Relaxed crystal structures

ZnPSeS2 (C2/m), relaxed in r2SCAN+D4:
{"group": "C2/m", "cell": {"a": 6.11, "b": 10.397, "c": 6.946, "beta": 106.77}, "sites": [["Zn", "4g", 0, 0.1692, 0], ["P", "4i", 0.438, 0, 0.8346], ["Se", "4i", 0.2463, 0, 0.2554], ["S", "8j", 0.2435, 0.3347, 0.2379]]}

Zn8WP8Se7S16 (Cm), relaxed in r2SCAN+D4:
{"group": "Cm", "cell": {"a": 16.538, "b": 10.443, "c": 12.071, "beta": 126.13}, "sites": [["Zn", "4b", 0, 0.1593, 0], ["Zn", "4b", 0.0122, 0.1699, 0.5065], ["Zn", "4b", 0.0157, 0.3347, 0.7497], ["Zn", "4b", 0.4826, 0.1617, 0.2584], ["W", "2a", 0.6322, 0, 0.3712], ["P", "2a", 0.0876, 0, 0.8234], ["P", "2a", 0.0977, 0, 0.3321], ["P", "2a", 0.4191, 0, 0.4264], ["P", "2a", 0.4382, 0, 0.9463], ["P", "2a", 0.5847, 0, 0.5302], ["P", "2a", 0.6054, 0, 0.0897], ["P", "2a", 0.9225, 0, 0.6815], ["P", "2a", 0.9325, 0, 0.1927], ["Se", "2a", 0.1328, 0, 0.1819], ["Se", "2a", 0.1359, 0, 0.6899], ["Se", "2a", 0.3686, 0, 0.0519], ["Se", "2a", 0.3862, 0, 0.5777], ["Se", "2a", 0.6482, 0, 0.949], ["Se", "2a", 0.8727, 0, 0.8146], ["Se", "2a", 0.8859, 0, 0.3281], ["S", "4b", 0.1198, 0.34, 0.6599], ["S", "4b", 0.1231, 0.1666, 0.9307], ["S", "4b", 0.1329, 0.1639, 0.4392], ["S", "4b", 0.1399, 0.3506, 0.2206], ["S", "4b", 0.3686, 0.1671, 0.3189], ["S", "4b", 0.3852, 0.3363, 0.573], ["S", "4b", 0.3932, 0.334, 0.0825], ["S", "4b", 0.4045, 0.1641, 0.8359]]}

Zn8SbP7Se8S16 (Cm), relaxed in r2SCAN+D4:
{"group": "Cm", "cell": {"a": 16.724, "b": 10.483, "c": 12.308, "beta": 127.39}, "sites": [["Zn", "4b", 0, 0.1687, 0], ["Zn", "4b", 0.001, 0.3305, 0.7494], ["Zn", "4b", 0.0041, 0.3282, 0.252], ["Zn", "4b", 0.4983, 0.3296, 0.5], ["Sb", "2a", 0.6086, 0, 0.0926], ["P", "2a", 0.0809, 0, 0.3246], ["P", "2a", 0.0847, 0, 0.8238], ["P", "2a", 0.4181, 0, 0.4264], ["P", "2a", 0.4214, 0, 0.9304], ["P", "2a", 0.5837, 0, 0.5694], ["P", "2a", 0.9153, 0, 0.1759], ["P", "2a", 0.9191, 0, 0.6798], ["Se", "2a", 0.1273, 0, 0.687], ["Se", "2a", 0.1284, 0, 0.1931], ["Se", "2a", 0.3739, 0, 0.5619], ["Se", "2a", 0.377, 0, 0.0658], ["Se", "2a", 0.6287, 0, 0.4352], ["Se", "2a", 0.6355, 0, 0.9169], ["Se", "2a", 0.8697, 0, 0.3107], ["Se", "2a", 0.874, 0, 0.8145], ["S", "4b", 0.1169, 0.1622, 0.4354], ["S", "4b", 0.12, 0.164, 0.9316], ["S", "4b", 0.1202, 0.3345, 0.6761], ["S", "4b", 0.1272, 0.305, 0.1979], ["S", "4b", 0.3807, 0.3353, 0.0696], ["S", "4b", 0.3819, 0.1641, 0.3182], ["S", "4b", 0.3821, 0.3356, 0.5708], ["S", "4b", 0.3846, 0.1647, 0.8209]]}

Zn8MoP8Se7S16 (Cm), relaxed in r2SCAN+D4:
{"group": "Cm", "cell": {"a": 15.651, "b": 10.541, "c": 12.078, "beta": 121.71}, "sites": [["Zn", "4b", 0, 0.1426, 0], ["Zn", "4b", 0.0217, 0.3204, 0.2237], ["Zn", "4b", 0.0436, 0.1494, 0.4887], ["Zn", "4b", 0.4724, 0.16, 0.7153], ["Mo", "2a", 0.176, 0, 0.1285], ["P", "2a", 0.087, 0, 0.8126], ["P", "2a", 0.1016, 0, 0.2505], ["P", "2a", 0.3704, 0, 0.3922], ["P", "2a", 0.4185, 0, 0.9258], ["P", "2a", 0.5434, 0, 0.5067], ["P", "2a", 0.5833, 0, 0.032], ["P", "2a", 0.9203, 0, 0.6824], ["P", "2a", 0.9371, 0, 0.1827], ["Se", "2a", 0.1478, 0, 0.6823], ["Se", "2a", 0.3489, 0, 0.5597], ["Se", "2a", 0.3868, 0, 0.0823], ["Se", "2a", 0.6132, 0, 0.3912], ["Se", "2a", 0.6141, 0, 0.8749], ["Se", "2a", 0.8638, 0, 0.8137], ["Se", "2a", 0.9038, 0, 0.3408], ["S", "4b", 0.0878, 0.3376, 0.6183], ["S", "4b", 0.1289, 0.3396, 0.1382], ["S", "4b", 0.1303, 0.1513, 0.9376], ["S", "4b", 0.1303, 0.1642, 0.3802], ["S", "4b", 0.3081, 0.1526, 0.276], ["S", "4b", 0.3805, 0.1683, 0.8288], ["S", "4b", 0.3834, 0.3357, 0.0783], ["S", "4b", 0.3863, 0.3409, 0.5758]]}

Zn8AsP7Se8S16 (Cm), relaxed in r2SCAN+D4:
{"group": "Cm", "cell": {"a": 16.74, "b": 10.427, "c": 12.251, "beta": 127.34}, "sites": [["Zn", "4b", 0, 0.1687, 0], ["Zn", "4b", 0.0005, 0.3309, 0.7479], ["Zn", "4b", 0.0019, 0.3294, 0.2497], ["Zn", "4b", 0.4985, 0.331, 0.4979], ["As", "2a", 0.5854, 0, 0.073], ["P", "2a", 0.0819, 0, 0.3225], ["P", "2a", 0.0826, 0, 0.8218], ["P", "2a", 0.4124, 0, 0.9225], ["P", "2a", 0.4172, 0, 0.4257], ["P", "2a", 0.5826, 0, 0.5701], ["P", "2a", 0.9165, 0, 0.1765], ["P", "2a", 0.9174, 0, 0.6773], ["Se", "2a", 0.1267, 0, 0.686], ["Se", "2a", 0.1281, 0, 0.189], ["Se", "2a", 0.3721, 0, 0.0622], ["Se", "2a", 0.3725, 0, 0.561], ["Se", "2a", 0.6276, 0, 0.4355], ["Se", "2a", 0.6298, 0, 0.9282], ["Se", "2a", 0.8711, 0, 0.3112], ["Se", "2a", 0.8728, 0, 0.8129], ["S", "4b", 0.1181, 0.164, 0.4323], ["S", "4b", 0.1184, 0.1649, 0.9302], ["S", "4b", 0.1189, 0.3345, 0.6782], ["S", "4b", 0.1206, 0.3232, 0.186], ["S", "4b", 0.38, 0.1655, 0.8164], ["S", "4b", 0.3812, 0.1648, 0.317], ["S", "4b", 0.3806, 0.3351, 0.0682], ["S", "4b", 0.3809, 0.3349, 0.5684]]}

Zn8P8TeSe8S15 (P1), relaxed in r2SCAN+D4:
{"group": "P1", "cell": {"a": 9.891, "b": 9.927, "c": 11.126, "alpha": 108.85, "beta": 80.1, "gamma": 63.86}, "sites": [["Zn", "1a", 0.3308, 0.9192, 0.25], ["Zn", "1a", 0.6635, 0.5744, 0.2497], ["Zn", "1a", 0.8217, 0.6688, 0.508], ["Zn", "1a", 0.1584, 0.3315, 0.5047], ["Zn", "1a", 0.3226, 0.4226, 0.7518], ["Zn", "1a", 0.6643, 0.0836, 0.75], ["Zn", "1a", 0.8272, 0.1659, -0.0007], ["Zn", "1a", 0.165, 0.8316, 0.0018], ["P", "1a", 0.9139, 0.237, 0.3223], ["P", "1a", 0.5693, 0.0273, 0.431], ["P", "1a", 0.4132, 0.9935, 0.5715], ["P", "1a", 0.0768, 0.7621, 0.6795], ["P", "1a", 0.9126, 0.741, 0.8229], ["P", "1a", 0.5771, 0.5099, 0.9274], ["P", "1a", 0.4141, 0.4891, 0.0719], ["P", "1a", 0.081, 0.2535, 0.177], ["Se", "1a", 0.6132, 0.2038, 0.57], ["Se", "1a", 0.8683, 0.0587, 0.1867], ["Se", "1a", 0.1215, 0.9405, 0.8151], ["Se", "1a", 0.3687, 0.8136, 0.4368], ["Se", "1a", 0.6273, 0.6834, 0.0624], ["Se", "1a", 0.8664, 0.561, 0.6886], ["Se", "1a", 0.1292, 0.4301, 0.3094], ["Se", "1a", 0.3681, 0.3103, 0.9384], ["Te", "1a", 0.8155, 0.7548, 0.2983], ["S", "1a", 0.7136, 0.4724, 0.4298], ["S", "1a", 0.0404, 0.1458, 0.4316], ["S", "1a", 0.4353, 0.1177, 0.3254], ["S", "1a", 0.2743, 0.526, 0.5702], ["S", "1a", 0.2106, 0.2276, 0.6826], ["S", "1a", 0.5393, 0.9036, 0.682], ["S", "1a", 0.9472, 0.8523, 0.5716], ["S", "1a", 0.7773, 0.273, 0.8195], ["S", "1a", 0.7118, 0.976, 0.9313], ["S", "1a", 0.0428, 0.6466, 0.9297], ["S", "1a", 0.4467, 0.6035, 0.8207], ["S", "1a", 0.2809, 0.0159, 0.0706], ["S", "1a", 0.2159, 0.7256, 0.1813], ["S", "1a", 0.544, 0.3958, 0.1798], ["S", "1a", 0.9568, 0.3392, 0.0641]]}

HgZn7P8Se8S16 (C2), relaxed in r2SCAN+D4:
{"group": "C2", "cell": {"a": 16.837, "b": 10.453, "c": 12.315, "beta": 127.55}, "sites": [["Hg", "2a", 0, 0, 0], ["Zn", "2a", 0, 0.3395, 0], ["Zn", "2b", 0, 0.3391, 0.5], ["Zn", "2b", 0, 0.9998, 0.5], ["Zn", "4c", 0.0012, 0.4981, 0.7519], ["Zn", "4c", 0.003, 0.8366, 0.7484], ["P", "4c", 0.0813, 0.1692, 0.3229], ["P", "4c", 0.0824, 0.6676, 0.5717], ["P", "4c", 0.083, 0.6661, 0.0735], ["P", "4c", 0.0846, 0.1678, 0.8208], ["Se", "4c", 0.1255, 0.6686, 0.4355], ["Se", "4c", 0.1263, 0.1708, 0.6833], ["Se", "4c", 0.1268, 0.6679, 0.9378], ["Se", "4c", 0.1323, 0.1774, 0.1965], ["S", "4c", 0.1162, 0.3345, 0.4304], ["S", "4c", 0.1173, 0.4994, 0.1784], ["S", "4c", 0.118, 0.0033, 0.4296], ["S", "4c", 0.1192, 0.5041, 0.6815], ["S", "4c", 0.119, 0.8328, 0.6796], ["S", "4c", 0.12, 0.3306, 0.9318], ["S", "4c", 0.1253, 0.8225, 0.1927], ["S", "4c", 0.1267, 0.0013, 0.9255]]}

CdZn7P8Se8S16 (C2), relaxed in r2SCAN+D4:
{"group": "C2", "cell": {"a": 16.791, "b": 10.449, "c": 12.29, "beta": 127.37}, "sites": [["Cd", "2a", 0, 0, 0], ["Zn", "2a", 0, 0.3394, 0], ["Zn", "2b", 0, 0.0012, 0.5], ["Zn", "2b", 0, 0.3395, 0.5], ["Zn", "4c", 0.0004, 0.4997, 0.7512], ["Zn", "4c", 0.0017, 0.8373, 0.7477], ["P", "4c", 0.0821, 0.1706, 0.3233], ["P", "4c", 0.0824, 0.6688, 0.5719], ["P", "4c", 0.0834, 0.1693, 0.8205], ["P", "4c", 0.0828, 0.6673, 0.0731], ["Se", "4c", 0.1263, 0.6698, 0.4362], ["Se", "4c", 0.1268, 0.1709, 0.6845], ["Se", "4c", 0.127, 0.6688, 0.9374], ["Se", "4c", 0.1321, 0.1775, 0.1953], ["S", "4c", 0.1166, 0.3357, 0.431], ["S", "4c", 0.1176, 0.5011, 0.1787], ["S", "4c", 0.1185, 0.005, 0.4305], ["S", "4c", 0.1195, 0.3323, 0.9313], ["S", "4c", 0.1189, 0.5051, 0.6814], ["S", "4c", 0.1186, 0.8341, 0.6797], ["S", "4c", 0.1234, 0.0028, 0.9261], ["S", "4c", 0.124, 0.8255, 0.1905]]}

Zn8WP8Se7S16 (Cm), no spin, relaxed in r2SCAN+D4:
{"group": "Cm", "cell": {"a": 15.884, "b": 10.544, "c": 12.106, "beta": 122.39}, "sites": [["Zn", "4b", 0, 0.1423, 0], ["Zn", "4b", 0.024, 0.3209, 0.222], ["Zn", "4b", 0.048, 0.1497, 0.4878], ["Zn", "4b", 0.4725, 0.1598, 0.7124], ["W", "2a", 0.1728, 0, 0.1241], ["P", "2a", 0.0883, 0, 0.8106], ["P", "2a", 0.1014, 0, 0.2478], ["P", "2a", 0.3708, 0, 0.3873], ["P", "2a", 0.4197, 0, 0.9222], ["P", "2a", 0.5442, 0, 0.5052], ["P", "2a", 0.5833, 0, 0.0301], ["P", "2a", 0.9223, 0, 0.6797], ["P", "2a", 0.9383, 0, 0.1797], ["Se", "2a", 0.1495, 0, 0.6825], ["Se", "2a", 0.3504, 0, 0.5549], ["Se", "2a", 0.389, 0, 0.0784], ["Se", "2a", 0.614, 0, 0.3914], ["Se", "2a", 0.6133, 0, 0.8733], ["Se", "2a", 0.8655, 0, 0.809], ["Se", "2a", 0.9083, 0, 0.3397], ["S", "4b", 0.0881, 0.3375, 0.6173], ["S", "4b", 0.1286, 0.3397, 0.1365], ["S", "4b", 0.1326, 0.1497, 0.939], ["S", "4b", 0.1319, 0.1646, 0.3795], ["S", "4b", 0.3022, 0.1509, 0.267], ["S", "4b", 0.3818, 0.1683, 0.8247], ["S", "4b", 0.3842, 0.3353, 0.0757], ["S", "4b", 0.3883, 0.3409, 0.5726]]}
